Relaxed surfaces of PdPt5 (Cmmm)

Miller indices refer to the conventional cell with roughly a = 3.9 Å, b = 11.8 Å, c = 3.9 Å. A slab's termination, or an adsorbate's site, needn't be the most stable one. Unless it was free, the lattice is the bulk crystal's, which may come from another functional.

A (131) slab (5 Pd and 25 Pt atoms, net moment 9.2 μB), relaxed in r2SCAN:
30
Lattice="5.5632 0 0 -1.372 7.2285 0 0 0 23.3869" pbc="T T F"
Pd 2.797 1.605 7.087
Pt 0.011 1.599 7.178
Pt 1.403 4.032 7.177
Pt 4.2 4.01 7.165
Pt 0.016 6.421 7.17
Pt 2.817 6.407 7.165
Pt 2.782 0.007 9.422
Pt 1.403 2.389 9.428
Pt 4.171 2.405 9.441
Pd -1.37 7.226 9.447
Pt 0.013 4.811 9.469
Pt 2.791 4.829 9.456
Pt 1.389 0.806 11.697
Pt 4.164 0.796 11.677
Pt 0.002 3.222 11.71
Pt 2.778 3.211 11.69
Pd 1.397 5.623 11.693
Pt 4.179 5.623 11.693
Pt -0.005 1.612 13.946
Pd 4.164 4.02 13.94
Pt 0.003 6.417 13.931
Pt 2.781 6.435 13.918
Pt 2.763 1.628 13.959
Pt 1.385 4.01 13.964
Pt 5.529 0.008 16.222
Pt 4.155 2.419 16.209
Pt -0.023 4.839 16.222
Pt 2.778 4.824 16.217
Pt 1.391 7.214 16.21
Pd 1.369 2.413 16.3

A (151) slab (12 Pd and 60 Pt atoms, net moment 9.9 μB), relaxed in r2SCAN:
72
Lattice="5.5632 0 0 -2.7191 18.2427 0 0 0 25.0803" pbc="T T F"
Pd 2.795 2.392 7.314
Pt 0.009 2.49 7.387
Pt 1.412 4.713 7.832
Pt 4.185 4.705 7.817
Pt 0.047 13.791 7.947
Pt 2.829 13.792 7.937
Pt -1.337 16.068 8.284
Pt 1.442 16.068 8.291
Pt 2.813 6.931 8.363
Pt 0.015 6.957 8.369
Pd -0.003 0.095 8.703
Pt 2.772 0.056 8.827
Pd 1.425 9.235 8.822
Pt -1.366 9.211 8.931
Pt 0.03 11.506 9.42
Pt 2.821 11.489 9.387
Pt 1.402 2.33 9.646
Pt 4.167 2.341 9.66
Pt 0.013 4.703 10.225
Pt 2.789 4.711 10.224
Pt -1.361 13.787 10.243
Pt 1.44 13.777 10.238
Pt 1.41 7.077 10.744
Pd 0.047 16.137 10.696
Pt 2.83 16.161 10.686
Pd 4.19 7.056 10.761
Pt 1.375 0.195 11.321
Pt 4.171 0.182 11.294
Pt 0.034 9.367 11.298
Pt 2.797 9.372 11.321
Pt -1.366 11.623 11.937
Pt 1.424 11.645 11.939
Pt 0 2.542 12.017
Pt 2.78 2.519 11.999
Pd 1.399 4.899 12.541
Pt 4.178 4.9 12.546
Pt 0.038 13.982 12.535
Pd 2.817 13.983 12.539
Pt 2.793 7.237 13.142
Pt 0.019 7.259 13.143
Pt -1.347 16.339 13.063
Pt 1.436 16.363 13.081
Pt -0.003 0.444 13.759
Pt 2.764 0.458 13.786
Pt -1.381 9.515 13.782
Pt 1.419 9.51 13.759
Pd 0.026 11.826 14.319
Pt 2.806 11.805 14.337
Pt 1.386 2.721 14.394
Pd 4.169 2.745 14.385
Pt 0.014 5.095 14.837
Pt 2.776 5.104 14.842
Pt -1.36 14.179 14.855
Pt 1.427 14.171 14.856
Pt 0.049 16.541 15.42
Pt 2.814 16.552 15.434
Pt 1.395 7.393 15.693
Pt 4.186 7.376 15.66
Pt 0.019 9.671 16.149
Pt 4.163 0.583 16.253
Pd 2.791 9.646 16.259
Pd 1.375 0.544 16.378
Pt -1.363 11.925 16.711
Pt 1.404 11.951 16.718
Pt -0.01 2.813 16.797
Pt 2.774 2.814 16.79
Pt 1.387 5.089 17.143
Pt 4.17 5.091 17.133
Pt 2.804 14.169 17.248
Pt 0.031 14.177 17.263
Pt -1.356 16.392 17.694
Pd 1.422 16.489 17.767

A (130) slab (8 Pd and 40 Pt atoms), relaxed in r2SCAN:
48
Lattice="7.8498 0 0 0 8.3556 0 0 0 25.4299" pbc="T T F"
Pt 5.887 1.394 7.427
Pt 5.887 4.176 7.424
Pt 5.887 6.968 7.424
Pd 0.113 0.007 8.433
Pd 3.812 0.007 8.433
Pt 0.047 2.782 8.529
Pt 3.878 2.782 8.529
Pt 0.033 5.575 8.56
Pt 3.892 5.575 8.56
Pt 1.962 1.407 9.815
Pt 1.962 4.176 9.783
Pt 1.962 6.961 9.803
Pt 5.887 1.375 10.035
Pt 5.887 6.985 10.036
Pt 5.887 4.178 10.067
Pt 0.049 2.798 11.335
Pt 3.876 2.798 11.335
Pd 0.061 5.573 11.331
Pd 3.864 5.573 11.331
Pt 0.055 8.342 11.287
Pt 3.87 8.342 11.287
Pt 1.962 1.376 12.707
Pt 5.887 1.369 12.706
Pt 1.962 4.165 12.716
Pt 5.887 4.175 12.714
Pt 1.962 6.971 12.724
Pt 5.887 6.964 12.723
Pd 3.986 2.767 14.099
Pd 7.789 2.767 14.099
Pt 3.974 5.542 14.095
Pt 7.801 5.542 14.095
Pt 3.98 8.354 14.143
Pt 7.795 8.354 14.143
Pt 1.962 1.355 15.394
Pt 1.962 4.162 15.363
Pt 1.962 6.965 15.395
Pt 5.887 1.378 15.627
Pt 5.887 4.164 15.647
Pt 5.887 6.933 15.615
Pt 3.958 2.764 16.87
Pt 7.817 2.764 16.87
Pt 3.972 5.558 16.901
Pt 7.803 5.558 16.901
Pd 4.038 8.332 16.997
Pd 7.737 8.332 16.997
Pt 1.962 1.372 18.005
Pt 1.962 4.164 18.006
Pt 1.962 6.946 18.003

A (111) slab (4 Pd and 20 Pt atoms), relaxed in r2SCAN:
24
Lattice="5.5632 0 0 1.397 6.0644 0 0 0 24.2156" pbc="T T F"
Pt 4.167 2.114 7.349
Pt 1.394 2.103 7.356
Pd 1.397 5.958 7.9
Pt 4.174 6 8.018
Pt 2.787 3.875 8.882
Pt 5.559 3.878 8.858
Pt 1.38 1.601 9.919
Pt 4.174 1.577 9.909
Pt 1.386 5.392 10.709
Pd 4.171 5.386 10.735
Pt 2.767 3.227 11.695
Pt 5.55 3.208 11.695
Pt 1.374 0.924 12.52
Pt 4.154 0.943 12.52
Pd 1.367 4.829 13.48
Pt 4.153 4.823 13.507
Pt 2.761 2.55 14.296
Pt 5.531 2.574 14.306
Pt 1.354 0.276 15.333
Pt 4.145 0.273 15.358
Pt 1.364 4.215 16.197
Pd 4.142 4.257 16.316
Pt 2.748 2.048 16.859
Pt 5.537 2.037 16.867
